Relaxed structures: Zn0.3125Cd0.6875Se/Hg0.6875Mg0.3125Se on InP(001)

Each layer is strained to the substrate's lattice, and an alloy is one quasirandom cell.

Bulk Hg0.6875Mg0.3125Se, strained in its (001) plane (11 Hg, 5 Mg and 16 Se atoms), relaxed in r2SCAN+rVV10:
32
Lattice="8.3226 0 0 0 8.3226 0 0 0 12.7746" pbc="T T T"
Hg 0.002 4.165 0.743
Hg 4.17 4.206 0.703
Mg 4.159 8.322 0.746
Hg 8.309 8.303 0.775
Se 2.139 8.313 2.325
Se 6.166 8.318 2.335
Se 2.094 4.153 2.359
Se 6.239 4.163 2.369
Hg 2.088 2.058 3.994
Hg 6.217 2.069 3.993
Hg 2.085 6.239 3.992
Hg 6.223 6.248 3.991
Se 8.314 2.081 5.615
Se 8.313 6.238 5.607
Se 4.155 2.131 5.671
Se 4.159 6.169 5.655
Mg 4.163 4.159 7.237
Hg 4.184 8.304 7.209
Hg 8.306 8.317 7.245
Hg 8.291 4.16 7.28
Se 2.147 4.236 8.804
Se 2.09 8.26 8.843
Se 6.238 0.003 8.908
Se 6.146 4.171 8.862
Hg 2.128 2.093 10.379
Mg 6.242 2.098 10.358
Mg 2.098 6.239 10.4
Mg 6.238 6.24 10.38
Se 0.002 6.237 11.85
Se 8.279 2.073 11.898
Se 4.169 6.34 11.899
Se 4.256 2.025 11.97

A superlattice of the two layers (15 Cd, 18 Hg, 6 Mg, 48 Se and 9 Zn atoms), relaxed in r2SCAN:
96
Lattice="8.3226 0 0 0 8.3226 0 0 0 37.4079" pbc="T T T"
Zn 4.19 0.03 0.71
Zn 8.288 0.028 0.713
Cd 4.197 4.141 0.672
Zn 8.285 4.135 0.695
Se 2.079 0.01 1.996
Se 6.236 0.097 2.125
Se 1.973 4.166 2.071
Se 6.343 4.063 2.205
Cd 2.07 2.064 3.637
Zn 6.262 2.059 3.631
Cd 2.059 6.273 3.628
Cd 6.251 6.265 3.681
Se 4.27 2.083 5.093
Se 8.218 2.066 5.12
Se 4.128 6.239 5.249
Se 0.021 6.237 5.277
Cd 0.013 0.046 6.799
Cd 4.133 0.054 6.791
Cd 0.017 4.097 6.809
Cd 4.136 4.106 6.8
Se 6.24 0.006 8.357
Se 6.238 4.16 8.381
Se 2.065 0.114 8.451
Se 2.078 4.032 8.478
Zn 2.055 2.056 9.956
Cd 6.276 2.071 9.971
Cd 2.055 6.247 9.951
Cd 6.278 6.257 9.957
Se 4.056 1.977 11.383
Se 0.113 2.089 11.491
Se 4.176 6.346 11.519
Se 8.319 6.236 11.623
Zn 0.024 0.04 12.9
Zn 4.177 0.045 12.89
Zn 0.018 4.124 12.922
Cd 4.177 4.115 12.914
Se 2.103 0.015 14.221
Se 6.255 0.136 14.26
Se 6.361 4.042 14.396
Se 1.987 4.16 14.359
Zn 6.273 2.049 15.837
Cd 6.259 6.29 15.796
Cd 2.094 2.043 15.904
Cd 2.081 6.295 15.877
Se 4.308 2.003 17.337
Se 8.213 2.024 17.338
Se 4.19 6.337 17.444
Se 8.308 6.268 17.447
Hg 4.194 4.142 18.928
Mg 4.191 0.041 18.997
Hg 8.307 4.111 18.981
Hg 8.295 0.02 19.105
Se 2.169 0.019 20.581
Se 6.147 0.013 20.639
Se 2.1 4.126 20.583
Se 6.235 4.138 20.635
Hg 2.089 6.227 22.209
Hg 2.093 2.07 22.276
Hg 6.215 2.08 22.305
Hg 6.221 6.231 22.252
Se 0 2.083 23.905
Se 0.003 6.246 23.857
Se 4.148 6.163 23.912
Se 4.147 2.122 23.967
Mg 4.171 4.162 25.499
Hg 4.178 8.281 25.495
Hg 8.306 8.309 25.532
Hg 8.304 4.181 25.554
Se 2.163 4.231 27.073
Se 6.144 4.173 27.127
Se 2.088 8.244 27.138
Se 6.232 0.002 27.199
Mg 6.217 2.11 28.637
Hg 2.134 2.091 28.66
Mg 2.098 6.212 28.682
Mg 6.205 6.227 28.657
Se 8.31 6.212 30.095
Se 8.268 2.111 30.159
Se 4.153 6.324 30.196
Se 4.248 2.031 30.278
Hg 8.306 8.303 31.748
Hg 0.003 4.18 31.818
Hg 4.156 4.205 31.811
Mg 4.137 8.309 31.815
Se 6.188 8.307 33.34
Se 2.094 8.294 33.356
Se 2.073 4.187 33.474
Se 6.247 4.187 33.463
Hg 2.026 2.036 35.033
Hg 6.267 2.043 35.014
Hg 2.025 6.281 35.119
Hg 6.272 6.292 35.067
Se 4.159 1.962 36.624
Se 8.3 2.073 36.734
Se 4.175 6.37 36.688
Se 8.281 6.252 36.804
